Relaxed point defects in Hg2GeTe4 (I-4)

Each is one defect in a periodic cell, named by the atoms that it adds and removes. Nearby atoms may have rearranged, and its site needn't be the most stable one. Unless it was free, the lattice is the bulk crystal's, which may come from another functional.

One interstitial Ag atom (AgGe8Hg16Te32), relaxed in r2SCAN+rVV10 with the lattice free:
57
Lattice="-12.3603 0 0 0 -12.3603 0 18.5405 18.5405 12.1751" pbc="T T T"
Te -1.576 -1.62 1.453
Te -4.628 1.597 1.453
Te -8.068 -7.603 1.618
Te -1.885 -7.648 1.624
Te 1.863 -4.779 1.618
Te -4.319 -4.734 1.624
Te -8.085 -1.468 1.593
Te 1.881 1.445 1.593
Hg -6.31 -3.207 2.874
Hg 0.105 3.184 2.874
Ag -3.102 -0.011 3.028
Hg 0.093 -3.219 3.182
Hg -6.298 3.196 3.182
Te 4.49 -4.977 4.438
Te 1.621 -1.228 4.432
Te 4.535 1.206 4.432
Te 1.666 4.954 4.438
Te -1.646 -4.994 4.462
Te -4.559 4.972 4.462
Te -4.711 -1.537 4.603
Te -1.494 1.515 4.603
Hg 3.092 -3.087 6.078
Ge 0.005 -0.02 6.106
Ge 6.151 -0.002 6.106
Hg 3.064 3.065 6.078
Ge 0.019 6.149 6.089
Ge 6.137 6.19 6.089
Hg 9.177 3.206 6.225
Hg 9.34 9.132 6.225
Te 1.237 1.614 7.73
Te 4.924 4.522 7.705
Te 1.232 7.816 7.705
Te 4.919 10.724 7.73
Te 7.396 1.614 7.75
Te 11.152 4.56 7.772
Te 7.364 7.778 7.772
Te 11.12 10.724 7.75
Hg 3.078 6.169 9.075
Hg 9.258 6.169 9.115
Hg 3.078 12.349 9.115
Hg 9.258 12.349 9.156
Te 7.649 4.275 10.458
Te 13.813 4.307 10.481
Te 4.703 8.031 10.481
Te 10.867 8.063 10.458
Te 7.611 10.503 10.526
Te 13.813 10.508 10.501
Te 4.703 14.19 10.501
Te 10.905 14.195 10.526
Hg 12.221 6.088 12.006
Hg 6.295 6.25 12.006
Ge 9.279 9.29 12.142
Ge 15.448 9.276 12.125
Ge 9.238 15.408 12.142
Ge 15.429 15.423 12.125
Hg 12.362 12.335 12.153
Hg 6.154 12.363 12.153
